Relaxed structures: TaNbRu3

In TaNbRu3, every Nb atom was replaced by Al, Ti or W. Each began in the structure of TaNbRu3, and the atoms and the lattice relaxed within its symmetry.

TaNbRu3 (Cmcm), relaxed in LDA (VASP):
{"group": "Cmcm", "cell": {"a": 4.448, "b": 15.248, "c": 4.449}, "sites": [["Nb", "4c", 0, 0.1424, 0.25], ["Ru", "4c", 0, 0.0602, 0.75], ["Ru", "4c", 0, 0.2501, 0.75], ["Ru", "4c", 0, 0.4403, 0.75], ["Ta", "4c", 0, 0.3553, 0.25]]}

TaNbRu3 (Cmcm), relaxed in MS-PBEl (VASP):
{"group": "Cmcm", "cell": {"a": 4.481, "b": 15.466, "c": 4.483}, "sites": [["Nb", "4c", 0, 0.1429, 0.25], ["Ru", "4c", 0, 0.0607, 0.75], ["Ru", "4c", 0, 0.2502, 0.75], ["Ru", "4c", 0, 0.4398, 0.75], ["Ta", "4c", 0, 0.3553, 0.25]]}

TaAlRu3 (Cmcm), relaxed in PBEsol (our DFT code):
{"group": "Cmcm", "cell": {"a": 4.287, "b": 15.54, "c": 4.284}, "sites": [["Al", "4c", 0, 0.3487, 0.25], ["Ru", "4c", 0, 0.0577, 0.75], ["Ru", "4c", 0, 0.2511, 0.75], ["Ru", "4c", 0, 0.4473, 0.75], ["Ta", "4c", 0, 0.1499, 0.25]]}

TaAlRu3 (Cmcm), relaxed in MS-PBEl (VASP):
{"group": "Cmcm", "cell": {"a": 4.305, "b": 15.588, "c": 4.299}, "sites": [["Al", "4c", 0, 0.3489, 0.25], ["Ru", "4c", 0, 0.0575, 0.75], ["Ru", "4c", 0, 0.2511, 0.75], ["Ru", "4c", 0, 0.4473, 0.75], ["Ta", "4c", 0, 0.1501, 0.25]]}

TaTiRu3 (Cmcm), relaxed in PBEsol (our DFT code):
{"group": "Cmcm", "cell": {"a": 4.356, "b": 15.523, "c": 4.357}, "sites": [["Ru", "4c", 0, 0.0587, 0.75], ["Ru", "4c", 0, 0.2499, 0.75], ["Ru", "4c", 0, 0.4408, 0.75], ["Ta", "4c", 0, 0.3517, 0.25], ["Ti", "4c", 0, 0.1455, 0.25]]}

TaTiRu3 (Cmcm), relaxed in MS-PBEl (VASP):
{"group": "Cmcm", "cell": {"a": 4.38, "b": 15.603, "c": 4.377}, "sites": [["Ru", "4c", 0, 0.0589, 0.75], ["Ru", "4c", 0, 0.2501, 0.75], ["Ru", "4c", 0, 0.4414, 0.75], ["Ta", "4c", 0, 0.1479, 0.25], ["Ti", "4c", 0, 0.3538, 0.25]]}

TaWRu3 (Cmcm), relaxed in PBEsol (our DFT code):
{"group": "Cmcm", "cell": {"a": 4.488, "b": 14.933, "c": 4.486}, "sites": [["Ru", "4c", 0, 0.0623, 0.75], ["Ru", "4c", 0, 0.2513, 0.75], ["Ru", "4c", 0, 0.4439, 0.75], ["Ta", "4c", 0, 0.1447, 0.25], ["W", "4c", 0, 0.3624, 0.25]]}

TaWRu3 (Cmcm), relaxed in LDA (VASP):
{"group": "Cmcm", "cell": {"a": 4.473, "b": 14.816, "c": 4.472}, "sites": [["Ru", "4c", 0, 0.0619, 0.75], ["Ru", "4c", 0, 0.2514, 0.75], ["Ru", "4c", 0, 0.4444, 0.75], ["Ta", "4c", 0, 0.1444, 0.25], ["W", "4c", 0, 0.3623, 0.25]]}

TaWRu3 (Cmcm), relaxed in MS-PBEl (VASP):
{"group": "Cmcm", "cell": {"a": 4.499, "b": 15.014, "c": 4.498}, "sites": [["Ru", "4c", 0, 0.0623, 0.75], ["Ru", "4c", 0, 0.2509, 0.75], ["Ru", "4c", 0, 0.4435, 0.75], ["Ta", "4c", 0, 0.1444, 0.25], ["W", "4c", 0, 0.3622, 0.25]]}

TaWRu3 (Cmcm), relaxed in HSE06 (our DFT code):
{"group": "Cmcm", "cell": {"a": 4.484, "b": 15.065, "c": 4.481}, "sites": [["Ru", "4c", 0, 0.0636, 0.75], ["Ru", "4c", 0, 0.2508, 0.75], ["Ru", "4c", 0, 0.4421, 0.75], ["Ta", "4c", 0, 0.1443, 0.25], ["W", "4c", 0, 0.3632, 0.25]]}
